Relaxed surfaces of TiPt2Cu (Pmmn)

Miller indices refer to the conventional cell with roughly a = 4.5 Å, b = 5.4 Å, c = 4.7 Å. A slab's termination, or an adsorbate's site, needn't be the most stable one. Unless it was free, the lattice is the bulk crystal's, which may come from another functional.

A (001) slab (4 Cu, 8 Pt and 4 Ti atoms), relaxed in r2SCAN:
16
Lattice="4.4488 0 0 0 5.4859 0 0 0 22.325" pbc="T T F"
Pt 1.112 2.762 7.422
Pt 1.112 5.467 7.422
Cu 3.337 4.114 7.873
Ti 3.337 1.371 8.098
Ti 1.112 4.114 9.591
Cu 1.112 1.371 9.702
Pt 3.337 2.744 10.283
Pt 3.337 5.485 10.283
Pt 1.112 0.001 12.042
Pt 1.112 2.742 12.042
Cu 3.337 4.114 12.623
Ti 3.337 1.371 12.734
Ti 1.112 4.114 14.227
Cu 1.112 1.371 14.452
Pt 3.337 0.019 14.903
Pt 3.337 2.724 14.903

A (001) slab with CO added as an adsorbate (1 C, 8 Cu, 1 O, 16 Pt and 8 Ti atoms), relaxed in r2SCAN with the first 16 atoms held:
34
Lattice="4.4488 5.4859 0 -4.4488 5.4859 0 0 0 22.325" pbc="T T F"
Pt 1.112 2.762 6.172
Pt -3.337 5.467 6.172
Pt 1.112 5.467 6.172
Pt 1.112 8.248 6.172
Cu -1.112 4.114 6.623
Cu 3.337 4.114 6.623
Ti -1.112 1.371 6.848
Ti -1.112 6.857 6.848
Ti -3.337 4.114 8.341
Ti 1.112 4.114 8.341
Cu 1.112 1.371 8.452
Cu 1.112 6.857 8.452
Pt -1.112 2.744 9.033
Pt -1.112 5.485 9.033
Pt 3.337 5.485 9.033
Pt -1.112 8.23 9.033
Pt 1.1 2.735 10.795
Pt -3.342 5.472 10.795
Pt 1.118 5.472 10.794
Pt 1.125 8.221 10.795
Cu -1.113 4.165 11.437
Cu -1.113 9.582 11.37
Ti 3.336 6.85 11.47
Ti -1.112 6.865 11.48
Ti 1.121 4.068 12.986
Ti 1.1 9.553 12.986
Cu -3.327 6.808 13.176
Cu 1.099 6.806 13.177
Pt -1.114 2.65 13.646
Pt 3.335 5.46 13.641
Pt -1.113 8.182 13.66
Pt -1.116 5.426 13.816
C -1.128 5.242 15.714
O -1.137 5.204 16.856

A (001) slab with CO added as an adsorbate (1 C, 8 Cu, 1 O, 16 Pt and 8 Ti atoms), relaxed in r2SCAN with the first 16 atoms held:
34
Lattice="4.4488 5.4859 0 -4.4488 5.4859 0 0 0 22.325" pbc="T T F"
Pt 1.112 2.762 6.172
Pt -3.337 5.467 6.172
Pt 1.112 5.467 6.172
Pt 1.112 8.248 6.172
Cu -1.112 4.114 6.623
Cu 3.337 4.114 6.623
Ti -1.112 1.371 6.848
Ti -1.112 6.857 6.848
Ti -3.337 4.114 8.341
Ti 1.112 4.114 8.341
Cu 1.112 1.371 8.452
Cu 1.112 6.857 8.452
Pt -1.112 2.744 9.033
Pt -1.112 5.485 9.033
Pt 3.337 5.485 9.033
Pt -1.112 8.23 9.033
Pt 1.115 2.747 10.789
Pt -3.338 5.487 10.794
Pt 1.115 5.482 10.789
Pt 1.111 8.228 10.794
Cu -1.114 4.114 11.37
Cu -1.095 9.6 11.403
Ti -1.115 1.382 11.473
Ti -1.115 6.847 11.473
Ti 1.114 4.114 12.987
Ti -3.3 4.114 13.059
Cu 1.136 6.848 13.178
Cu -3.312 6.867 13.178
Pt -1.088 2.727 13.654
Pt -1.088 5.502 13.654
Pt 3.326 5.527 13.687
Pt -1.122 8.187 13.687
C 0.252 9.601 14.978
O -0.013 9.601 16.114

A (001) slab with CO added as an adsorbate (1 C, 8 Cu, 1 O, 16 Pt and 8 Ti atoms), relaxed in r2SCAN with the first 16 atoms held:
34
Lattice="4.4488 5.4859 0 -4.4488 5.4859 0 0 0 22.325" pbc="T T F"
Pt 1.112 2.762 6.172
Pt -3.337 5.467 6.172
Pt 1.112 5.467 6.172
Pt 1.112 8.248 6.172
Cu -1.112 4.114 6.623
Cu 3.337 4.114 6.623
Ti -1.112 1.371 6.848
Ti -1.112 6.857 6.848
Ti -3.337 4.114 8.341
Ti 1.112 4.114 8.341
Cu 1.112 1.371 8.452
Cu 1.112 6.857 8.452
Pt -1.112 2.744 9.033
Pt -1.112 5.485 9.033
Pt 3.337 5.485 9.033
Pt -1.112 8.23 9.033
Pt 1.116 2.745 10.807
Pt -3.332 5.485 10.807
Pt 1.108 5.485 10.807
Pt 1.108 8.23 10.807
Ti -1.112 1.37 11.442
Cu -1.112 4.137 11.362
Cu -1.112 9.579 11.363
Ti -1.113 6.859 11.46
Ti -3.336 4.115 12.993
Ti 1.114 4.113 12.993
Cu 1.091 1.371 13.149
Cu 1.135 6.857 13.147
Pt -1.112 2.718 13.626
Pt 3.337 5.511 13.63
Pt -1.11 5.471 13.71
Pt -1.11 8.243 13.711
C -1.126 6.856 15.189
O -1.133 6.858 16.354

A (001) slab (8 Cu, 16 Pt and 8 Ti atoms), relaxed in HSE06+D4 with the first 16 atoms held:
32
Lattice="4.4488 5.4859 0 -4.4488 5.4859 0 0 0 22.325" pbc="T T F"
Pt 1.112 2.762 6.172
Pt -3.337 5.467 6.172
Pt 1.112 5.467 6.172
Pt 1.112 8.248 6.172
Cu -1.112 4.114 6.623
Cu 3.337 4.114 6.623
Ti -1.112 1.371 6.848
Ti -1.112 6.857 6.848
Ti -3.337 4.114 8.341
Ti 1.112 4.114 8.341
Cu 1.112 1.371 8.452
Cu 1.112 6.857 8.452
Pt -1.112 2.744 9.033
Pt -1.112 5.485 9.033
Pt 3.337 5.485 9.033
Pt -1.112 8.23 9.033
Pt 1.112 2.743 10.758
Pt -3.337 5.486 10.758
Pt 1.112 5.486 10.758
Pt 1.112 8.229 10.758
Cu -1.112 4.114 11.328
Cu 3.337 4.114 11.328
Ti -1.112 1.371 11.428
Ti -1.112 6.857 11.428
Ti -3.337 4.114 12.897
Ti 1.112 4.114 12.897
Cu 1.112 1.371 13.138
Cu 1.112 6.857 13.138
Pt -1.112 2.726 13.578
Pt -1.112 5.503 13.578
Pt 3.337 5.503 13.578
Pt -1.112 8.212 13.578

A (001) slab with CO added as an adsorbate (1 C, 8 Cu, 1 O, 16 Pt and 8 Ti atoms), relaxed in HSE06+D4 with the first 16 atoms held:
34
Lattice="4.4488 5.4859 0 -4.4488 5.4859 0 0 0 22.325" pbc="T T F"
Pt 1.112 2.762 6.172
Pt -3.337 5.467 6.172
Pt 1.112 5.467 6.172
Pt 1.112 8.248 6.172
Cu -1.112 4.114 6.623
Cu 3.337 4.114 6.623
Ti -1.112 1.371 6.848
Ti -1.112 6.857 6.848
Ti -3.337 4.114 8.341
Ti 1.112 4.114 8.341
Cu 1.112 1.371 8.452
Cu 1.112 6.857 8.452
Pt -1.112 2.744 9.033
Pt -1.112 5.485 9.033
Pt 3.337 5.485 9.033
Pt -1.112 8.23 9.033
Pt 1.101 2.736 10.758
Pt -3.346 5.477 10.759
Pt 1.122 5.477 10.76
Pt 1.124 8.222 10.758
Cu -1.112 9.582 11.326
Cu -1.112 4.159 11.37
Ti -1.113 6.856 11.433
Ti 3.337 6.856 11.412
Ti 1.123 4.077 12.899
Ti 1.106 9.564 12.899
Cu -3.324 6.818 13.121
Cu 1.104 6.819 13.121
Pt -1.11 2.666 13.572
Pt 3.338 5.466 13.57
Pt -1.111 8.195 13.596
Pt -1.109 5.435 13.715
C -1.105 5.224 15.62
O -1.105 5.189 16.755
